Relaxed structures from a DFT study of these cases:
- PH3 adsorbed on bare Ge(100), with buckled dimers (p(2×2))
- the reaction PH3 → PH2* + H* on bare Ge(100), with buckled dimers (p(2×2))

They can include metastable forms and reference structures, such as a clean host or a free molecule. Learned potentials proposed many of the starting structures, and made any amorphous part.

A slab (Ge56H19P), relaxed in r2SCAN+rVV10 with the first 32 atoms held:
76
Lattice="11.3135 0 0 0 11.3135 0 0 0 27.5" pbc="T T F"
H 3.683 0.842 6.007
H 9.322 0.855 6
H 4.815 1.974 6.007
H 10.459 1.992 6
H 0.855 3.665 6
H 6.498 3.683 6.007
H 1.992 4.802 6
H 7.63 4.815 6.007
H 3.665 6.511 6
H 9.34 6.498 6.007
H 4.802 7.648 6
H 10.472 7.63 6.007
H 0.842 9.34 6.007
H 6.511 9.322 6
H 1.974 10.472 6.007
H 7.648 10.459 6
Ge 2.828 0 6.938
Ge 8.485 0 6.938
Ge 0 2.828 6.938
Ge 5.657 2.828 6.938
Ge 2.828 5.657 6.938
Ge 8.485 5.657 6.938
Ge 0 8.485 6.938
Ge 5.657 8.485 6.938
Ge 1.414 1.414 8.352
Ge 7.071 1.414 8.352
Ge 4.243 4.243 8.352
Ge 9.899 4.243 8.352
Ge 1.414 7.071 8.352
Ge 7.071 7.071 8.352
Ge 4.243 9.899 8.352
Ge 9.899 9.899 8.352
Ge 11.299 0.01 9.755
Ge 8.528 2.787 9.762
Ge 2.787 2.87 9.759
Ge 0.011 5.646 9.761
Ge 5.647 5.672 9.756
Ge 2.87 8.443 9.762
Ge 8.443 8.527 9.758
Ge 5.665 11.305 9.759
Ge 4.221 1.435 11.081
Ge 7.087 4.23 11.076
Ge 9.88 7.092 11.079
Ge 1.427 9.884 11.077
Ge 9.924 1.395 11.264
Ge 1.396 4.261 11.264
Ge 4.262 7.047 11.264
Ge 7.052 9.918 11.259
Ge 5.671 2.83 12.451
Ge 8.492 5.654 12.464
Ge 0.002 8.481 12.466
Ge 2.827 11.3 12.453
Ge 0.018 2.816 12.728
Ge 2.84 5.64 12.728
Ge 5.661 8.481 12.716
Ge 8.49 11.309 12.716
Ge 7.088 1.579 14.004
Ge 4.078 9.882 14.007
Ge 1.596 1.436 14.068
Ge 4.222 4.061 14.066
Ge 9.752 4.204 14.058
Ge 7.225 7.093 14.057
Ge 1.452 7.218 14.058
Ge 9.878 9.746 14.057
Ge 6.36 4.946 14.828
Ge 0.71 10.612 14.83
Ge 10.625 6.345 14.855
Ge 5.043 0.614 15.009
Ge 8.037 3.252 15.64
Ge 2.405 8.934 15.641
Ge 3.283 2.376 15.718
Ge 8.93 8.041 15.657
H 6.932 10.041 16.853
P 5.947 11.042 17.034
H 6.617 0.617 17.898
H 5.069 10.402 17.931

A slab (Ge56H19P), relaxed in r2SCAN+rVV10 with the first 32 atoms held:
76
Lattice="11.3135 0 0 0 11.3135 0 0 0 27.5" pbc="T T F"
H 3.683 0.842 6.007
H 9.322 0.855 6
H 4.815 1.974 6.007
H 10.459 1.992 6
H 0.855 3.665 6
H 6.498 3.683 6.007
H 1.992 4.802 6
H 7.63 4.815 6.007
H 3.665 6.511 6
H 9.34 6.498 6.007
H 4.802 7.648 6
H 10.472 7.63 6.007
H 0.842 9.34 6.007
H 6.511 9.322 6
H 1.974 10.472 6.007
H 7.648 10.459 6
Ge 2.828 0 6.938
Ge 8.485 0 6.938
Ge 0 2.828 6.938
Ge 5.657 2.828 6.938
Ge 2.828 5.657 6.938
Ge 8.485 5.657 6.938
Ge 0 8.485 6.938
Ge 5.657 8.485 6.938
Ge 1.414 1.414 8.352
Ge 7.071 1.414 8.352
Ge 4.243 4.243 8.352
Ge 9.899 4.243 8.352
Ge 1.414 7.071 8.352
Ge 7.071 7.071 8.352
Ge 4.243 9.899 8.352
Ge 9.899 9.899 8.352
Ge 11.305 0.008 9.761
Ge 8.532 2.781 9.756
Ge 2.783 2.874 9.761
Ge 0.01 5.649 9.757
Ge 5.648 5.666 9.759
Ge 2.873 8.441 9.758
Ge 8.439 8.531 9.761
Ge 5.664 11.304 9.757
Ge 4.218 1.431 11.077
Ge 7.095 4.216 11.071
Ge 9.881 7.095 11.076
Ge 1.437 9.876 11.08
Ge 9.92 1.393 11.264
Ge 1.389 4.266 11.263
Ge 4.262 7.052 11.261
Ge 7.047 9.925 11.263
Ge 2.824 0.001 12.47
Ge 5.654 2.825 12.453
Ge 8.486 5.658 12.45
Ge 11.312 8.489 12.469
Ge 8.478 0.008 12.723
Ge 11.305 2.835 12.723
Ge 2.823 5.662 12.717
Ge 5.651 8.49 12.718
Ge 4.216 4.084 14.022
Ge 7.23 7.096 14.02
Ge 1.562 1.453 14.059
Ge 7.1 1.582 14.062
Ge 9.733 4.217 14.06
Ge 1.443 7.226 14.065
Ge 9.861 9.751 14.059
Ge 4.09 9.874 14.065
Ge 4.959 0.707 14.836
Ge 10.609 6.356 14.834
Ge 0.686 10.628 14.847
Ge 6.32 4.993 14.878
Ge 3.274 2.404 15.655
Ge 8.039 3.277 15.694
Ge 8.908 8.038 15.653
Ge 2.379 8.937 15.671
H 3.934 5.907 16.696
H 5.386 7.385 16.679
H 5.899 5.436 17.217
P 4.912 6.409 17.593

A slab (Ge56H19P), relaxed in r2SCAN+rVV10 with the first 32 atoms held:
76
Lattice="11.3135 0 0 0 11.3135 0 0 0 27.5" pbc="T T F"
H 3.683 0.842 6.007
H 9.322 0.855 6
H 4.815 1.974 6.007
H 10.459 1.992 6
H 0.855 3.665 6
H 6.498 3.683 6.007
H 1.992 4.802 6
H 7.63 4.815 6.007
H 3.665 6.511 6
H 9.34 6.498 6.007
H 4.802 7.648 6
H 10.472 7.63 6.007
H 0.842 9.34 6.007
H 6.511 9.322 6
H 1.974 10.472 6.007
H 7.648 10.459 6
Ge 2.828 0 6.938
Ge 8.485 0 6.938
Ge 0 2.828 6.938
Ge 5.657 2.828 6.938
Ge 2.828 5.657 6.938
Ge 8.485 5.657 6.938
Ge 0 8.485 6.938
Ge 5.657 8.485 6.938
Ge 1.414 1.414 8.352
Ge 7.071 1.414 8.352
Ge 4.243 4.243 8.352
Ge 9.899 4.243 8.352
Ge 1.414 7.071 8.352
Ge 7.071 7.071 8.352
Ge 4.243 9.899 8.352
Ge 9.899 9.899 8.352
Ge 11.302 0.011 9.761
Ge 8.527 2.787 9.758
Ge 2.786 2.87 9.762
Ge 0.014 5.648 9.755
Ge 5.648 5.666 9.759
Ge 2.87 8.443 9.758
Ge 8.444 8.528 9.763
Ge 5.666 11.3 9.755
Ge 4.226 1.428 11.076
Ge 7.092 4.221 11.081
Ge 9.886 7.087 11.077
Ge 1.434 9.879 11.08
Ge 9.917 1.397 11.264
Ge 1.388 4.263 11.263
Ge 4.26 7.053 11.259
Ge 7.051 9.926 11.263
Ge 2.821 0.005 12.465
Ge 5.641 2.83 12.452
Ge 8.483 5.672 12.451
Ge 11.31 8.492 12.466
Ge 8.469 0.021 12.727
Ge 11.293 2.844 12.727
Ge 2.822 5.661 12.715
Ge 5.652 8.491 12.714
Ge 4.224 4.081 14.006
Ge 7.233 7.089 14.005
Ge 1.558 1.456 14.056
Ge 7.092 1.603 14.068
Ge 9.712 4.223 14.068
Ge 1.436 7.223 14.058
Ge 9.858 9.756 14.057
Ge 4.09 9.88 14.056
Ge 4.953 0.715 14.826
Ge 10.601 6.361 14.827
Ge 0.684 10.631 14.852
Ge 6.263 5.049 15.018
Ge 3.274 2.408 15.639
Ge 8.906 8.039 15.638
Ge 8.028 3.287 15.723
Ge 2.38 8.935 15.651
H 4.38 6.979 16.809
P 5.352 5.972 17.023
H 4.66 5.111 17.899
H 6.226 6.627 17.913

A slab (Ge56H19P), relaxed in r2SCAN+rVV10 with the first 32 atoms held:
76
Lattice="11.3135 0 0 0 11.3135 0 0 0 27.5" pbc="T T F"
H 3.683 0.842 6.007
H 9.322 0.855 6
H 4.815 1.974 6.007
H 10.459 1.992 6
H 0.855 3.665 6
H 6.498 3.683 6.007
H 1.992 4.802 6
H 7.63 4.815 6.007
H 3.665 6.511 6
H 9.34 6.498 6.007
H 4.802 7.648 6
H 10.472 7.63 6.007
H 0.842 9.34 6.007
H 6.511 9.322 6
H 1.974 10.472 6.007
H 7.648 10.459 6
Ge 2.828 0 6.938
Ge 8.485 0 6.938
Ge 0 2.828 6.938
Ge 5.657 2.828 6.938
Ge 2.828 5.657 6.938
Ge 8.485 5.657 6.938
Ge 0 8.485 6.938
Ge 5.657 8.485 6.938
Ge 1.414 1.414 8.352
Ge 7.071 1.414 8.352
Ge 4.243 4.243 8.352
Ge 9.899 4.243 8.352
Ge 1.414 7.071 8.352
Ge 7.071 7.071 8.352
Ge 4.243 9.899 8.352
Ge 9.899 9.899 8.352
Ge 11.304 0.014 9.755
Ge 8.527 2.786 9.762
Ge 2.786 2.871 9.758
Ge 0.009 5.648 9.76
Ge 5.643 5.666 9.756
Ge 2.871 8.444 9.762
Ge 8.443 8.527 9.759
Ge 5.668 11.302 9.761
Ge 4.222 1.433 11.079
Ge 7.084 4.225 11.076
Ge 9.878 7.092 11.082
Ge 1.43 9.885 11.076
Ge 9.92 1.389 11.264
Ge 1.396 4.261 11.259
Ge 4.268 7.052 11.263
Ge 7.054 9.917 11.264
Ge 5.662 2.82 12.464
Ge 8.485 5.64 12.452
Ge 0.016 8.484 12.453
Ge 2.834 11.309 12.465
Ge 0.005 2.823 12.716
Ge 2.834 5.653 12.715
Ge 5.676 8.471 12.727
Ge 8.5 11.295 12.727
Ge 9.737 4.225 14.007
Ge 1.433 7.234 14.008
Ge 1.569 1.437 14.058
Ge 7.111 1.558 14.058
Ge 4.222 4.088 14.053
Ge 7.255 7.091 14.066
Ge 9.878 9.715 14.066
Ge 4.098 9.86 14.057
Ge 6.367 4.954 14.829
Ge 0.703 10.602 14.827
Ge 4.971 0.686 14.855
Ge 10.702 6.268 15.013
Ge 8.063 3.275 15.64
Ge 2.384 8.909 15.639
Ge 3.276 2.383 15.654
Ge 8.939 8.031 15.717
H 1.262 4.402 16.896
P 0.26 5.387 17.052
H 10.683 4.728 17.922
H 0.891 6.286 17.933

A slab (Ge56H19P), relaxed in r2SCAN+rVV10 with the first 32 atoms held:
76
Lattice="11.3135 0 0 0 11.3135 0 0 0 27.5" pbc="T T F"
H 3.683 0.842 6.007
H 9.322 0.855 6
H 4.815 1.974 6.007
H 10.459 1.992 6
H 0.855 3.665 6
H 6.498 3.683 6.007
H 1.992 4.802 6
H 7.63 4.815 6.007
H 3.665 6.511 6
H 9.34 6.498 6.007
H 4.802 7.648 6
H 10.472 7.63 6.007
H 0.842 9.34 6.007
H 6.511 9.322 6
H 1.974 10.472 6.007
H 7.648 10.459 6
Ge 2.828 0 6.938
Ge 8.485 0 6.938
Ge 0 2.828 6.938
Ge 5.657 2.828 6.938
Ge 2.828 5.657 6.938
Ge 8.485 5.657 6.938
Ge 0 8.485 6.938
Ge 5.657 8.485 6.938
Ge 1.414 1.414 8.352
Ge 7.071 1.414 8.352
Ge 4.243 4.243 8.352
Ge 9.899 4.243 8.352
Ge 1.414 7.071 8.352
Ge 7.071 7.071 8.352
Ge 4.243 9.899 8.352
Ge 9.899 9.899 8.352
Ge 11.3 0.009 9.755
Ge 8.529 2.786 9.762
Ge 2.787 2.87 9.759
Ge 0.011 5.645 9.761
Ge 5.648 5.671 9.755
Ge 2.871 8.442 9.762
Ge 8.444 8.527 9.758
Ge 5.666 11.304 9.759
Ge 4.222 1.435 11.082
Ge 7.089 4.229 11.075
Ge 9.88 7.09 11.081
Ge 1.427 9.881 11.075
Ge 9.926 1.394 11.264
Ge 1.397 4.26 11.264
Ge 4.262 7.044 11.264
Ge 7.054 9.917 11.259
Ge 5.674 2.828 12.451
Ge 8.493 5.651 12.466
Ge 0.006 8.477 12.466
Ge 2.828 11.296 12.45
Ge 0.02 2.814 12.728
Ge 2.843 5.637 12.728
Ge 5.664 8.477 12.716
Ge 8.493 11.307 12.716
Ge 7.091 1.577 14.006
Ge 4.08 9.879 14.006
Ge 1.599 1.434 14.065
Ge 4.223 4.057 14.065
Ge 9.756 4.202 14.059
Ge 7.228 7.092 14.06
Ge 1.456 7.215 14.059
Ge 9.88 9.742 14.058
Ge 6.362 4.944 14.827
Ge 0.714 10.608 14.826
Ge 10.63 6.34 14.858
Ge 5.043 0.615 15.008
Ge 8.04 3.249 15.642
Ge 2.408 8.931 15.642
Ge 3.283 2.373 15.716
Ge 8.935 8.037 15.66
H 6.928 10.039 16.828
P 5.932 11.024 17.031
H 6.584 0.576 17.932
H 5.052 10.346 17.897

A slab (Ge56H19P), relaxed in r2SCAN+rVV10 with the first 32 atoms held:
76
Lattice="11.3135 0 0 0 11.3135 0 0 0 27.5" pbc="T T F"
H 3.683 0.842 6.007
H 9.322 0.855 6
H 4.815 1.974 6.007
H 10.459 1.992 6
H 0.855 3.665 6
H 6.498 3.683 6.007
H 1.992 4.802 6
H 7.63 4.815 6.007
H 3.665 6.511 6
H 9.34 6.498 6.007
H 4.802 7.648 6
H 10.472 7.63 6.007
H 0.842 9.34 6.007
H 6.511 9.322 6
H 1.974 10.472 6.007
H 7.648 10.459 6
Ge 2.828 0 6.938
Ge 8.485 0 6.938
Ge 0 2.828 6.938
Ge 5.657 2.828 6.938
Ge 2.828 5.657 6.938
Ge 8.485 5.657 6.938
Ge 0 8.485 6.938
Ge 5.657 8.485 6.938
Ge 1.414 1.414 8.352
Ge 7.071 1.414 8.352
Ge 4.243 4.243 8.352
Ge 9.899 4.243 8.352
Ge 1.414 7.071 8.352
Ge 7.071 7.071 8.352
Ge 4.243 9.899 8.352
Ge 9.899 9.899 8.352
Ge -0.001 0.008 9.761
Ge 8.529 2.785 9.757
Ge 2.785 2.875 9.754
Ge 0.003 5.648 9.764
Ge 5.639 5.671 9.757
Ge 2.87 8.446 9.764
Ge 8.445 8.519 9.754
Ge 5.67 11.305 9.758
Ge 4.218 1.435 11.074
Ge 7.098 4.24 11.067
Ge 9.883 7.106 11.094
Ge 1.434 9.879 11.095
Ge 7.054 9.909 11.245
Ge 9.925 1.394 11.257
Ge 1.397 4.26 11.255
Ge 4.254 7.046 11.266
Ge 5.671 2.834 12.438
Ge 2.84 0.008 12.479
Ge 8.503 5.63 12.463
Ge 0.029 8.47 12.481
Ge 0.019 2.813 12.714
Ge 2.798 5.671 12.726
Ge 5.669 8.476 12.709
Ge 8.528 11.26 12.695
Ge 7.032 1.433 13.977
Ge 4.174 4.067 14.023
Ge 9.889 4.339 14.006
Ge 7.275 7.137 14.046
Ge 1.563 1.427 14.077
Ge 1.365 7.185 14.06
Ge 9.877 9.702 14.08
Ge 4.081 9.82 14.06
Ge 6.23 5.089 14.797
Ge 0.705 10.582 14.831
Ge 4.897 0.651 14.861
Ge 7.982 3.341 15.18
Ge 10.772 6.231 15.298
Ge 2.371 8.875 15.638
Ge 3.255 2.397 15.688
Ge 8.949 8.02 15.726
H 8.178 3.084 16.684
P 0.346 5.303 17.26
H 0.7 6.56 17.823
H 10.42 5.254 17.957
